Relaxed crystal structures

Co2Ni2Ge (R-3m), relaxed in r2SCAN:
{"group": "R-3m", "cell": {"a": 3.965, "c": 12.458}, "sites": [["Co", "6c", 0, 0, 0.191], ["Ni", "6c", 0, 0, 0.3971], ["Ge", "3a", 0, 0, 0]]}

Co2Ni2Cu (I4/mmm), relaxed in r2SCAN:
{"group": "I4/mmm", "cell": {"a": 2.487, "c": 17.413}, "sites": [["Cu", "2a", 0, 0, 0], ["Ni", "4e", 0, 0, 0.3975], ["Co", "4e", 0, 0, 0.2001]]}

FeCo2Ni2 (I4/mmm), relaxed in r2SCAN:
{"group": "I4/mmm", "cell": {"a": 2.488, "c": 17.647}, "sites": [["Fe", "2a", 0, 0, 0], ["Ni", "4e", 0, 0, 0.3978], ["Co", "4e", 0, 0, 0.2008]]}

FeCo2Ni2 (Cmmm), relaxed in r2SCAN:
{"group": "Cmmm", "cell": {"a": 17.58, "b": 3.525, "c": 3.511}, "sites": [["Ni", "2b", 0.5, 0, 0], ["Ni", "2d", 0, 0, 0.5], ["Fe", "4g", 0.1005, 0, 0], ["Ni", "4h", 0.401, 0, 0.5], ["Co", "4g", 0.2977, 0, 0], ["Co", "4h", 0.2013, 0, 0.5]]}

FeCo2Ni2 (P4/mmm), relaxed in r2SCAN:
{"group": "P4/mmm", "cell": {"a": 3.498, "c": 17.759}, "sites": [["Ni", "2f", 0, 0.5, 0], ["Fe", "2g", 0, 0, 0.0998], ["Co", "2h", 0.5, 0.5, 0.1008], ["Ni", "4i", 0, 0.5, 0.2016], ["Fe", "2g", 0, 0, 0.3004], ["Ni", "2h", 0.5, 0.5, 0.3004], ["Co", "4i", 0, 0.5, 0.4019], ["Co", "1b", 0, 0, 0.5], ["Co", "1d", 0.5, 0.5, 0.5]]}

Co2Ni2Cu (R3m), relaxed in r2SCAN:
{"group": "R3m", "cell": {"a": 2.464, "c": 30.811}, "sites": [["Cu", "3a", 0, 0, 0], ["Ni", "3a", 0, 0, 0.1987], ["Ni", "3a", 0, 0, 0.401], ["Co", "3a", 0, 0, 0.5982], ["Co", "3a", 0, 0, 0.7996]]}

FeCo2Ni2 (P-4m2), relaxed in r2SCAN:
{"group": "P-4m2", "cell": {"a": 3.521, "c": 17.538}, "sites": [["Ni", "2g", 0, 0.5, -0.0004], ["Fe", "2e", 0, 0, 0.1007], ["Ni", "2f", 0.5, 0.5, 0.0993], ["Co", "2g", 0, 0.5, 0.1996], ["Ni", "2g", 0, 0.5, 0.8007], ["Fe", "2e", 0, 0, 0.2988], ["Ni", "2f", 0.5, 0.5, 0.2992], ["Co", "2g", 0, 0.5, 0.4017], ["Co", "2g", 0, 0.5, 0.5983], ["Co", "1c", 0.5, 0.5, 0.5], ["Co", "1d", 0, 0, 0.5]]}
